Relaxed structures: AuSn with Pd on 5 of 10 Au sites

The cell and atoms relaxed within their starting symmetry. The learned potential PET-MAD chose the sites of any additives.

The crystal (AuPdSn2), relaxed in r2SCAN:
{"group": "P-3m1", "cell": {"a": 4.177, "c": 5.638}, "sites": [["Au", "1a", 0, 0, 0], ["Pd", "1b", 0, 0, 0.5], ["Sn", "2d", "1/3", "2/3", 0.2653]]}
